Relaxed point defects in ZnMoO4 (P-1)

Each is one defect in a periodic cell, named by the atoms that it adds and removes. Nearby atoms may have rearranged, and its site needn't be the most stable one. Unless it was free, the lattice is the bulk crystal's, which may come from another functional.

Cl in place of one O atom (ClMo12O47Zn12, charge -1), loosely relaxed in r2SCAN:
72
Lattice="-5.1468 -8.2401 0.0002 -4.1529 1.6775 -9.1009 8.761 -8.0465 -0.0188" pbc="T T T"
O 0.021 -10.173 -8.48
O -6.958 -7.449 -8.47
O -0.019 -7.351 -8.474
O -1.807 -2.077 -8.541
O -6.923 -4.301 -8.429
O 0.006 -4.272 -8.326
Zn -4.872 -4.186 -8.264
Zn 2.069 -4.105 -8.341
O -1.031 -12.723 -7.883
O -2.901 -4.613 -7.769
Mo 0.418 -11.66 -7.685
Mo -1.449 -3.545 -7.684
O -3.126 -10.864 -6.96
O 1.898 -5.758 -6.998
Mo -6.562 -6.874 -6.887
Mo 0.405 -6.766 -6.907
O -5.086 -5.862 -6.92
O -5.009 -2.707 -6.801
O 3.93 -7.902 -6.501
Zn -3.134 -6.168 -6.452
Zn 3.84 -5.972 -6.53
O 0.776 -14.004 -6.261
O -3.158 -8.067 -6.281
O -1.053 -5.949 -6.199
O 0.785 -11.293 -5.973
O -1.164 -3.155 -5.962
O -6.281 -8.244 -5.87
O 0.807 -8.14 -5.931
Mo 3.958 -9.459 -5.665
Mo -2.961 -9.745 -5.62
O -1.336 -9.692 -4.962
O 3.798 -4.833 -4.878
O -3.259 -1.576 -4.861
Zn 0.627 -9.766 -4.683
O -3.218 -5.111 -4.69
Zn -1.222 -1.647 -4.657
Zn 0.692 -13.011 -4.459
O 0.834 -4.685 -4.455
O -4.363 -9.644 -4.376
O 2.684 -9.499 -4.371
Zn -1.15 -4.837 -4.448
O 2.712 -13.053 -4.214
Mo 2.389 -3.999 -4.084
Mo -4.498 -5.172 -3.41
O 5.637 -6.439 -3.337
O 0.526 -11.471 -3.215
O -1.198 -6.42 -3.2
O -1.29 -3.319 -3.138
O 0.48 -8.797 -2.876
O -1.327 -0.596 -2.88
Zn -4.359 -8.673 -2.65
O -4.459 -6.731 -2.588
Zn 2.576 -8.548 -2.548
O 2.592 -3.298 -2.5
O 4.486 -11.938 -2.265
Mo 5.984 -7.772 -2.274
O 4.569 -8.87 -2.2
O -2.408 -8.771 -2.153
Mo -0.899 -7.815 -2.208
Cl 2.44 -6.433 -1.993
Mo 0.869 -11.146 -1.484
Mo -0.926 -2.972 -1.417
O 2.347 -10.129 -1.3
O 0.497 -1.874 -1.252
Zn -2.593 -10.506 -0.804
Zn 4.369 -10.462 -0.83
O 1.251 -12.655 -0.73
O -0.525 -10.456 -0.679
O 6.421 -10.349 -0.652
O 6.376 -7.177 -0.701
O -0.527 -7.3 -0.607
O -0.518 -4.451 -0.612

Cl in place of one O atom (ClMo12O47Zn12, atomic moments summing to 0.9 μB), loosely relaxed in r2SCAN:
72
Lattice="-5.1468 -8.2401 0.0002 -4.1529 1.6775 -9.1009 8.761 -8.0465 -0.0188" pbc="T T T"
O 0.004 -10.137 -8.46
O -6.962 -7.441 -8.468
O -0.01 -7.322 -8.493
O -1.725 -2.033 -8.506
O -6.959 -4.28 -8.422
O 0.008 -4.278 -8.346
Zn -4.91 -4.163 -8.287
Zn 2.063 -4.103 -8.295
O -1.067 -12.683 -7.849
O -2.9 -4.521 -7.796
Mo 0.391 -11.63 -7.673
Mo -1.408 -3.51 -7.656
O 1.894 -5.765 -6.99
O -3.206 -10.859 -6.851
Mo -6.558 -6.862 -6.893
Mo 0.392 -6.753 -6.915
O -5.087 -5.833 -6.946
O -5.038 -2.678 -6.863
O -3.102 -7.996 -6.552
O 3.925 -7.881 -6.527
Zn -3.134 -6.057 -6.503
Zn 3.833 -5.94 -6.499
O 0.777 -14.006 -6.253
O -1.068 -5.898 -6.228
O 0.73 -11.284 -5.947
O -6.229 -8.233 -5.878
O 0.734 -8.145 -5.942
O -1.083 -3.149 -5.934
Mo -3.017 -9.547 -5.713
Mo 3.946 -9.446 -5.715
O -1.466 -9.662 -4.925
O -3.273 -1.579 -4.904
O 3.789 -4.911 -4.78
Zn 0.542 -9.754 -4.69
O -3.212 -5.101 -4.71
Zn -1.249 -1.628 -4.675
Zn 0.7 -12.975 -4.465
Zn -1.106 -4.864 -4.459
O -4.286 -9.617 -4.419
O 2.658 -9.489 -4.431
O 0.908 -5.136 -4.313
O 2.719 -13.037 -4.223
Mo 2.445 -4.847 -3.519
Mo -4.489 -5.159 -3.426
O 5.67 -6.396 -3.267
O 0.555 -11.439 -3.197
O -1.302 -6.445 -3.179
O -1.206 -3.328 -3.202
O 0.514 -8.7 -2.93
O -1.304 -0.605 -2.909
Zn -4.363 -8.662 -2.631
Zn 2.579 -8.676 -2.621
O -4.45 -6.728 -2.617
O 2.757 -3.539 -2.385
O 4.499 -11.926 -2.277
Mo 6.014 -7.768 -2.261
O -2.412 -8.842 -2.171
O 4.532 -8.793 -2.209
Mo -0.932 -7.836 -2.215
Cl 2.368 -6.486 -1.791
Mo 0.863 -11.142 -1.46
Mo -0.913 -2.973 -1.467
O 2.358 -10.141 -1.285
O 0.535 -1.911 -1.291
Zn -2.572 -10.506 -0.83
Zn 4.383 -10.454 -0.829
O 1.18 -12.649 -0.668
O -0.507 -10.356 -0.708
O 6.424 -10.31 -0.749
O 6.414 -7.194 -0.689
O -0.533 -4.457 -0.659
O -0.548 -7.291 -0.626

Cl in place of one O atom (ClMo12O47Zn12, charge +1), loosely relaxed in r2SCAN:
72
Lattice="-5.1468 -8.2401 0.0002 -4.1529 1.6775 -9.1009 8.761 -8.0465 -0.0188" pbc="T T T"
O -6.966 -7.392 -8.526
O 0.001 -7.329 -8.462
O 0.059 -10.118 -8.423
O -7.02 -4.349 -8.445
O -0.038 -4.262 -8.444
O -1.743 -1.973 -8.442
Zn -4.939 -4.176 -8.321
Zn 1.995 -4.121 -8.347
O -2.902 -4.478 -7.828
O -1.161 -12.554 -7.689
Mo -1.405 -3.482 -7.666
Mo 0.404 -11.621 -7.644
O -3.744 -10.591 -7.08
O -5.088 -5.823 -6.978
Mo -6.556 -6.867 -6.938
Mo 0.376 -6.777 -6.877
O 1.831 -5.718 -6.912
O -5.056 -2.679 -6.888
O 3.852 -7.871 -6.649
Zn -3.153 -5.927 -6.477
Zn 3.807 -5.938 -6.504
O -3.052 -7.903 -6.449
O 0.768 -14.069 -6.225
O -1.068 -5.907 -6.209
O -6.145 -8.282 -6.014
O 0.879 -11.305 -5.944
O 0.683 -8.182 -5.886
O -1.093 -3.19 -5.92
Mo -3.365 -9.49 -5.83
Mo 3.963 -9.407 -5.793
O -3.235 -1.478 -5.026
Cl -1.564 -10.349 -4.84
Zn 0.867 -9.776 -4.674
O -3.183 -5.082 -4.666
O 3.782 -5.117 -4.658
Zn -1.333 -1.661 -4.648
Zn 0.75 -13.051 -4.447
O -4.434 -9.532 -4.433
O 2.798 -9.43 -4.397
Zn -1.066 -4.848 -4.44
O 2.762 -13.091 -4.224
O 0.952 -4.894 -4.186
Mo -4.466 -5.148 -3.386
Mo 2.49 -5.094 -3.382
O 0.641 -11.472 -3.221
O -1.221 -6.485 -3.229
O -1.278 -3.302 -3.196
O 5.712 -6.359 -3.147
O 0.531 -8.757 -2.944
O -1.295 -0.585 -2.897
Zn 2.627 -8.545 -2.557
Zn -4.381 -8.612 -2.513
O -4.403 -6.698 -2.538
O 2.489 -6.629 -2.514
O 4.474 -11.89 -2.259
O -2.396 -8.874 -2.241
Mo -0.898 -7.867 -2.238
Mo 6.054 -7.757 -2.186
O 2.734 -3.79 -2.245
O 4.577 -8.776 -2.146
Mo 0.914 -11.129 -1.478
Mo -0.914 -2.985 -1.467
O 2.366 -10.078 -1.284
O 0.566 -1.95 -1.322
Zn -2.562 -10.541 -0.839
O -0.505 -10.388 -0.763
Zn 4.398 -10.436 -0.821
O 1.262 -12.617 -0.656
O 6.456 -10.31 -0.712
O -0.521 -7.308 -0.652
O -0.552 -4.488 -0.691
O 6.504 -7.234 -0.603

Cl in place of one O atom (ClMo12O47Zn12, charge +1), loosely relaxed in HSE06:
72
Lattice="-5.1468 -8.2401 0.0002 -4.1529 1.6775 -9.1009 8.761 -8.0465 -0.0188" pbc="T T T"
O -1.765 -2.049 -8.569
O -0.013 -7.332 -8.469
O 0.042 -10.177 -8.426
O -6.996 -7.385 -8.428
O -6.982 -4.32 -8.364
O -0.03 -4.236 -8.363
Zn -4.908 -4.173 -8.322
Zn 2.037 -4.098 -8.265
O -1.079 -12.687 -7.829
O -2.873 -4.535 -7.826
Mo -1.433 -3.485 -7.679
Mo 0.382 -11.659 -7.644
Mo -6.572 -6.827 -6.873
Mo 0.38 -6.761 -6.908
O -5.104 -5.828 -6.944
O 1.86 -5.76 -6.935
O -4.994 -2.695 -6.9
O -3.235 -10.829 -6.84
O 3.879 -7.929 -6.574
Zn 3.839 -6.002 -6.593
O -3.081 -7.995 -6.547
Zn -3.136 -6.052 -6.509
O 0.747 -14.026 -6.192
O -1.032 -5.889 -6.204
O -1.122 -3.121 -5.972
O 0.693 -11.328 -5.924
O -6.231 -8.195 -5.904
O 0.712 -8.121 -5.919
Mo 3.947 -9.474 -5.765
Mo -3.033 -9.53 -5.717
O -1.5 -9.683 -4.934
O -3.293 -1.55 -4.949
Zn 0.51 -9.758 -4.711
O -3.209 -5.116 -4.693
O 3.69 -5.057 -4.689
Zn -1.259 -1.596 -4.68
O 2.655 -9.555 -4.505
Zn -1.163 -4.811 -4.472
Zn 0.788 -12.993 -4.44
O -4.296 -9.575 -4.436
O 2.772 -13.067 -4.175
O 0.949 -4.855 -4.195
Mo 2.472 -4.856 -3.463
Mo -4.449 -5.159 -3.391
O 0.518 -11.492 -3.161
O -1.174 -6.456 -3.231
O 5.634 -6.382 -3.211
O -1.231 -3.281 -3.197
O 0.55 -8.728 -2.92
O -1.322 -0.54 -2.908
Zn 2.623 -8.848 -2.68
Zn -4.356 -8.638 -2.637
O -4.384 -6.696 -2.569
O 2.688 -3.457 -2.545
O 4.531 -11.925 -2.272
O -2.371 -8.802 -2.181
O 4.546 -8.8 -2.197
Mo -0.886 -7.832 -2.246
Mo 6.003 -7.754 -2.24
Cl 2.486 -6.502 -1.864
Mo -0.903 -2.961 -1.477
Mo 0.849 -11.176 -1.446
O 2.346 -10.2 -1.269
O 0.548 -1.917 -1.32
Zn 4.409 -10.474 -0.795
Zn -2.59 -10.426 -0.781
O 1.155 -12.663 -0.665
O -0.533 -10.425 -0.714
O 6.469 -10.316 -0.731
O -0.506 -7.278 -0.68
O 6.389 -7.205 -0.677
O -0.534 -4.448 -0.712

Cl in place of one O atom (ClMo12O47Zn12, atomic moments summing to 0.9 μB), loosely relaxed in HSE06:
72
Lattice="-5.1468 -8.2401 0.0002 -4.1529 1.6775 -9.1009 8.761 -8.0465 -0.0188" pbc="T T T"
O 0.01 -10.165 -8.454
O -0.009 -7.333 -8.474
O -1.721 -2.048 -8.494
O -6.957 -7.443 -8.445
O -6.976 -4.274 -8.408
O -0.012 -4.261 -8.34
Zn -4.912 -4.159 -8.288
Zn 2.058 -4.097 -8.291
O -1.062 -12.684 -7.846
O -2.889 -4.518 -7.8
Mo 0.383 -11.64 -7.669
Mo -1.414 -3.509 -7.654
O -5.1 -5.847 -6.95
O 1.876 -5.779 -6.996
Mo -6.559 -6.865 -6.89
Mo 0.389 -6.758 -6.918
O -5.04 -2.668 -6.853
O -3.212 -10.843 -6.838
O -3.109 -8.01 -6.551
O 3.915 -7.901 -6.528
Zn -3.135 -6.06 -6.506
Zn 3.827 -5.948 -6.494
O 0.787 -14.021 -6.255
O -1.055 -5.907 -6.235
O 0.712 -11.293 -5.959
O -6.239 -8.218 -5.883
O 0.722 -8.132 -5.95
O -1.101 -3.153 -5.945
Mo -3.024 -9.542 -5.716
Mo 3.94 -9.447 -5.721
O -1.488 -9.654 -4.941
O -3.293 -1.574 -4.922
O 3.783 -4.944 -4.758
Zn 0.532 -9.753 -4.695
O -3.216 -5.115 -4.698
Zn -1.256 -1.626 -4.676
Zn 0.699 -12.98 -4.461
O 2.66 -9.482 -4.452
Zn -1.098 -4.864 -4.456
O -4.28 -9.604 -4.43
O 0.923 -5.124 -4.302
O 2.737 -13.041 -4.206
Mo 2.439 -4.829 -3.51
Mo -4.484 -5.16 -3.425
O 5.678 -6.413 -3.256
O 0.566 -11.434 -3.181
O -1.284 -6.459 -3.173
O -1.194 -3.32 -3.184
O 0.504 -8.695 -2.925
O -1.316 -0.593 -2.905
Zn -4.362 -8.653 -2.627
Zn 2.586 -8.681 -2.632
O -4.444 -6.709 -2.618
O 2.754 -3.533 -2.393
O 4.503 -11.94 -2.289
Mo 6.016 -7.766 -2.258
O -2.398 -8.824 -2.164
O 4.551 -8.786 -2.205
Mo -0.927 -7.832 -2.214
Cl 2.412 -6.475 -1.845
Mo 0.872 -11.139 -1.46
Mo -0.907 -2.968 -1.465
O 2.355 -10.146 -1.29
O 0.525 -1.911 -1.286
Zn -2.57 -10.504 -0.823
Zn 4.389 -10.465 -0.828
O 6.443 -10.324 -0.751
O 1.174 -12.628 -0.673
O -0.487 -10.369 -0.716
O 6.409 -7.186 -0.706
O -0.536 -4.434 -0.663
O -0.545 -7.284 -0.646

Cl in place of one O atom (ClMo12O47Zn12, charge -1), loosely relaxed in HSE06:
72
Lattice="-5.1468 -8.2401 0.0002 -4.1529 1.6775 -9.1009 8.761 -8.0465 -0.0188" pbc="T T T"
O 0.028 -10.192 -8.476
O -6.95 -7.462 -8.455
O -0.015 -7.358 -8.455
O -1.796 -2.097 -8.532
O -6.939 -4.291 -8.418
O -0.009 -4.26 -8.309
Zn -4.875 -4.182 -8.261
Zn 2.066 -4.093 -8.334
O -1.025 -12.716 -7.881
O -2.892 -4.612 -7.765
Mo 0.412 -11.661 -7.684
Mo -1.454 -3.546 -7.68
O 1.885 -5.771 -7.005
O -3.131 -10.832 -6.947
Mo -6.563 -6.883 -6.893
Mo 0.406 -6.768 -6.911
O -5.095 -5.884 -6.926
O -5.01 -2.695 -6.787
O 3.927 -7.919 -6.497
Zn -3.131 -6.181 -6.454
Zn 3.836 -5.976 -6.527
O 0.789 -14.017 -6.271
O -3.157 -8.096 -6.288
O -1.041 -5.959 -6.206
O 0.77 -11.295 -5.989
O -1.179 -3.157 -5.974
O -6.288 -8.23 -5.878
O 0.795 -8.124 -5.937
Mo 3.954 -9.458 -5.667
Mo -2.97 -9.74 -5.611
O -1.358 -9.678 -4.981
O 3.794 -4.838 -4.87
O -3.279 -1.57 -4.872
Zn 0.619 -9.761 -4.687
O -3.221 -5.131 -4.678
Zn -1.227 -1.643 -4.657
Zn 0.693 -13.014 -4.459
O -4.356 -9.629 -4.386
O 2.688 -9.483 -4.386
Zn -1.139 -4.842 -4.445
O 0.852 -4.691 -4.449
O 2.729 -13.059 -4.201
Mo 2.394 -4.027 -4.078
Mo -4.495 -5.171 -3.411
O 5.646 -6.453 -3.328
O 0.542 -11.463 -3.205
O -1.194 -6.435 -3.189
O -1.275 -3.314 -3.124
O 0.468 -8.783 -2.873
O -1.336 -0.584 -2.873
Zn -4.358 -8.668 -2.646
O -4.453 -6.713 -2.595
Zn 2.578 -8.541 -2.548
O 2.591 -3.309 -2.522
O 4.487 -11.951 -2.28
Mo 5.987 -7.764 -2.271
O 4.583 -8.853 -2.196
Mo -0.899 -7.81 -2.204
O -2.395 -8.758 -2.149
Cl 2.446 -6.442 -1.973
Mo 0.874 -11.141 -1.488
Mo -0.921 -2.971 -1.417
O 2.34 -10.131 -1.303
O 0.487 -1.878 -1.249
Zn -2.591 -10.519 -0.811
Zn 4.372 -10.466 -0.832
O 1.24 -12.633 -0.734
O -0.509 -10.463 -0.695
O 6.437 -10.352 -0.666
O 6.372 -7.162 -0.72
O -0.533 -7.295 -0.621
O -0.527 -4.431 -0.612
